Relaxed crystal structures

TlAsTe2 (R3m), relaxed in r2SCAN+rVV10:
{"group": "R3m", "cell": {"a": 4.17, "c": 24.239}, "sites": [["Tl", "3a", 0, 0, 0], ["As", "3a", 0, 0, 0.1698], ["Te", "3a", 0, 0, 0.5715], ["Te", "3a", 0, 0, 0.7708]]}

BiGaTe2 (R3m), relaxed in r2SCAN:
{"group": "R3m", "cell": {"a": 4.391, "c": 24.408}, "sites": [["Ga", "3a", 0, 0, 0], ["Bi", "3a", 0, 0, 0.1826], ["Te", "3a", 0, 0, 0.6005], ["Te", "3a", 0, 0, 0.7784]]}
